Relaxed structures: R-3m KSmS2(10-14) on Fd-3m Ge(110)

2 cells of KSmS2(10-14) on 3 of Ge(110), with [1-210] along [1-10]; the film is strained by −2.4% and −2.8% in the plane and +1.3% along its normal. The learned potential PET-MAD placed the film on the substrate, for up to three pairs of terminations. DFT then relaxed up to 6 Å on each side of the interface, with the rest of the substrate held and the rest of the film rigid, and the same atoms of each slab alone.

The interface (66 Ge, 6 H, 14 K, 28 S and 14 Sm atoms), relaxed in r2SCAN+rVV10:
128
Lattice="4.0008 0 0 0 16.974 0 0 0 56" pbc="T T F"
H 0.011 1.942 6.916
H 2.002 5.136 6.912
H 0.011 7.6 6.916
H 2.002 10.793 6.912
H 0.011 13.258 6.916
H 2.002 16.451 6.912
Ge 0.004 2.852 8.158
Ge 2.004 4.229 8.158
Ge 0.004 8.509 8.158
Ge 2.004 9.887 8.158
Ge 0.004 14.168 8.158
Ge 2.004 15.545 8.158
Ge 2.004 0.001 10.129
Ge 0.004 1.418 10.129
Ge 2.004 5.659 10.129
Ge 0.004 7.076 10.129
Ge 2.004 11.317 10.129
Ge 0.004 12.734 10.129
Ge 0.002 2.829 12.132
Ge 2.003 4.246 12.131
Ge 0.002 8.487 12.132
Ge 2.003 9.904 12.131
Ge 0.002 14.145 12.132
Ge 2.003 15.562 12.131
Ge 2 0 14.132
Ge 0 1.415 14.132
Ge 2 5.658 14.132
Ge 0 7.072 14.132
Ge 2 11.316 14.132
Ge 0 12.73 14.132
Ge 0 2.829 16.132
Ge 2 4.244 16.132
Ge 0 8.487 16.132
Ge 2 9.902 16.132
Ge 0 14.145 16.132
Ge 2 15.559 16.132
Ge 2 0 18.133
Ge 0 1.415 18.133
Ge 2 5.658 18.133
Ge 0 7.072 18.133
Ge 2 11.316 18.133
Ge 0 12.73 18.133
Ge 0 2.829 20.133
Ge 2 4.244 20.133
Ge 0 8.487 20.133
Ge 2 9.902 20.133
Ge 0 14.145 20.133
Ge 2 15.559 20.133
Ge 2 0 22.134
Ge 0 1.415 22.134
Ge 2 5.658 22.134
Ge 0 7.072 22.134
Ge 2 11.316 22.134
Ge 0 12.73 22.134
Ge 3.985 2.844 24.111
Ge 2 9.886 24.122
Ge 1.999 15.544 24.13
Ge 1.994 4.257 24.151
Ge 0.005 8.467 24.15
Ge 0.002 14.128 24.169
Ge 1.923 0.031 26.068
Ge 3.953 1.45 26.091
Ge 0.064 7.034 26.135
Ge 1.998 11.328 26.146
Ge 2.065 5.604 26.227
Ge 3.969 12.745 26.235
Ge 2.191 9.483 27.678
Ge 2.112 3.963 28.085
Ge 3.659 14.401 28.075
Ge 1.714 15.902 28.233
Ge 0.06 2.507 28.284
Ge 0.199 8.247 28.328
S 2.626 4.978 30.258
S 3.243 13.348 30.261
K 0.891 10.868 30.688
Sm 0.679 6.769 31.001
Sm 1.195 15.212 31.057
K 1.23 2.336 31.176
S 2.711 8.623 31.42
S 3.212 0.05 31.465
S 0.865 6.49 33.819
S 1.049 14.947 33.889
K 2.936 4.17 34.133
Sm 2.885 8.444 34.141
K 2.982 12.625 34.078
Sm 3.036 16.888 34.169
S 1.011 1.85 34.335
S 0.906 10.344 34.318
S 2.958 0.013 36.992
S 2.958 8.501 36.992
Sm 0.957 1.833 37.148
K 0.958 6.077 37.148
Sm 0.957 10.32 37.148
K 0.958 14.564 37.148
S 2.957 3.655 37.308
S 2.957 12.142 37.308
S 0.958 1.912 40.014
S 0.958 10.399 40.014
Sm 2.958 3.732 40.171
K 2.958 7.976 40.171
Sm 2.958 12.219 40.171
K 2.958 16.463 40.171
S 0.957 5.554 40.331
S 0.957 14.041 40.331
S 2.958 3.811 43.037
S 2.958 12.298 43.037
K 0.958 1.387 43.194
Sm 0.957 5.631 43.194
K 0.958 9.874 43.194
Sm 0.957 14.118 43.194
S 2.957 7.452 43.353
S 2.957 15.939 43.353
S 0.959 5.623 45.968
S 0.959 14.11 45.968
Sm 2.958 7.456 46.146
Sm 2.958 15.943 46.146
S 0.957 0.874 46.232
K 2.96 3.277 46.159
S 0.957 9.361 46.232
K 2.96 11.764 46.159
Sm 0.957 0.975 48.881
S 2.96 7.553 48.898
Sm 0.957 9.462 48.881
S 2.96 16.04 48.898
S 2.959 2.702 49.281
K 0.962 5.13 49.277
S 2.959 11.189 49.281
K 0.962 13.617 49.277

The strained slab of R-3m KSmS2(10-14) alone (14 K, 28 S and 14 Sm atoms), relaxed in r2SCAN+rVV10:
56
Lattice="4.0008 0 0 0 16.974 0 0 0 32" pbc="T T F"
K 0.942 2.209 6.791
S 2.943 4.584 6.787
K 0.943 10.696 6.791
S 2.943 13.071 6.787
Sm 0.942 6.37 7.176
S 2.943 8.325 7.157
Sm 0.942 14.857 7.176
S 2.943 16.811 7.157
S 0.942 6.465 9.876
S 0.942 14.951 9.876
K 2.943 4.11 9.971
Sm 2.942 8.424 9.965
K 2.942 12.597 9.971
Sm 2.943 16.911 9.965
S 0.942 1.812 10.134
S 0.942 10.299 10.134
S 2.943 8.443 12.822
S 2.943 16.93 12.822
Sm 0.942 1.776 12.978
K 0.942 6.02 12.978
Sm 0.942 10.263 12.978
K 0.942 14.507 12.978
S 2.942 3.598 13.138
S 2.942 12.085 13.138
S 0.942 1.855 15.845
S 0.942 10.342 15.845
Sm 2.942 3.675 16.001
K 2.942 7.919 16.001
Sm 2.942 12.162 16.001
K 2.942 16.406 16.001
S 0.941 5.497 16.161
S 0.941 13.983 16.161
S 2.943 3.754 18.867
S 2.943 12.241 18.867
K 0.942 1.33 19.024
Sm 0.942 5.574 19.024
K 0.942 9.817 19.024
Sm 0.942 14.06 19.024
S 2.942 7.395 19.184
S 2.942 15.882 19.184
S 0.943 5.566 21.798
S 0.943 14.053 21.798
K 2.944 3.22 21.989
Sm 2.942 7.399 21.976
K 2.944 11.707 21.989
Sm 2.942 15.886 21.976
S 0.941 0.817 22.062
S 0.941 9.304 22.062
Sm 0.942 0.918 24.711
S 2.944 7.496 24.728
Sm 0.942 9.405 24.711
S 2.944 15.983 24.728
S 2.944 2.645 25.111
K 0.947 5.073 25.107
S 2.944 11.132 25.111
K 0.947 13.56 25.107
